Relaxed crystal structures

NiNb3Se6 (P6322), relaxed in PBE:
{"group": "P6_322", "cell": {"a": 6.05, "c": 12.534}, "sites": [["Ni", "2c", "1/3", "2/3", 0.25], ["Nb", "2a", 0, 0, 0], ["Nb", "4f", "1/3", "2/3", 0.4995], ["Se", "12i", 0.0046, 0.3337, 0.6332]]}

CrNb3Se6 (P6322), relaxed in PBE:
{"group": "P6_322", "cell": {"a": 6.044, "c": 12.793}, "sites": [["Cr", "2c", "1/3", "2/3", 0.25], ["Nb", "2a", 0, 0, 0], ["Nb", "4f", "1/3", "2/3", 0.5002], ["Se", "12i", 0.0036, 0.3332, 0.631]]}

CrTa3Se6 (P6322), relaxed in PBE:
{"group": "P6_322", "cell": {"a": 6.016, "c": 12.906}, "sites": [["Cr", "2c", "1/3", "2/3", 0.25], ["Ta", "2a", 0, 0, 0], ["Ta", "4f", "1/3", "2/3", 0.5], ["Se", "12i", 0.0049, 0.3334, 0.6303]]}

Zr2BSe (P63/mmc), no spin, relaxed in PBE:
{"group": "P6_3/mmc", "cell": {"a": 3.574, "c": 12.713}, "sites": [["Zr", "4f", "1/3", "2/3", 0.6007], ["Se", "2c", "1/3", "2/3", 0.25], ["B", "2a", 0, 0, 0]]}

Zr6BSe3 (P6322), relaxed in PBE:
{"group": "P6_322", "cell": {"a": 6.083, "c": 12.722}, "sites": [["B", "2c", "1/3", "2/3", 0.25], ["Se", "2a", 0, 0, 0], ["Se", "4f", "1/3", "2/3", 0.5045], ["Zr", "12i", -0.0097, 0.3307, 0.6496]]}

Zr2Se (P63/mmc), no spin, relaxed in PBE:
{"group": "P6_3/mmc", "cell": {"a": 3.415, "c": 12.825}, "sites": [["Zr", "4f", "1/3", "2/3", 0.5979], ["Se", "2c", "1/3", "2/3", 0.25]]}

Zr3TaSe6 (P6322), relaxed in PBE:
{"group": "P6_322", "cell": {"a": 6.257, "c": 13.446}, "sites": [["Zr", "2c", "1/3", "2/3", 0.25], ["Ta", "2a", 0, 0, 0], ["Zr", "4f", "1/3", "2/3", 0.4998], ["Se", "12i", 0.0023, 0.3227, 0.6273]]}

ZrTaSe3 (P6322), relaxed in PBE:
{"group": "P6_322", "cell": {"a": 6.162, "c": 13.575}, "sites": [["Zr", "2c", "1/3", "2/3", 0.25], ["Zr", "2a", 0, 0, 0], ["Ta", "4f", "1/3", "2/3", 0.4984], ["Se", "12i", 0.007, 0.3437, 0.6244]]}

Zr2S3 (P6322), relaxed in PBE:
{"group": "P6_322", "cell": {"a": 6.148, "c": 12.921}, "sites": [["Zr", "2c", "1/3", "2/3", 0.25], ["Zr", "2a", 0, 0, 0], ["Zr", "4f", "1/3", "2/3", 0.5034], ["S", "12i", -0.0074, 0.3293, 0.6254]]}

YZr3S6 (P6322), relaxed in PBE:
{"group": "P6_322", "cell": {"a": 6.189, "c": 13.768}, "sites": [["Y", "2c", "1/3", "2/3", 0.25], ["Zr", "2a", 0, 0, 0], ["Zr", "4f", "1/3", "2/3", 0.5043], ["S", "12i", -0.0069, 0.33, 0.6164]]}
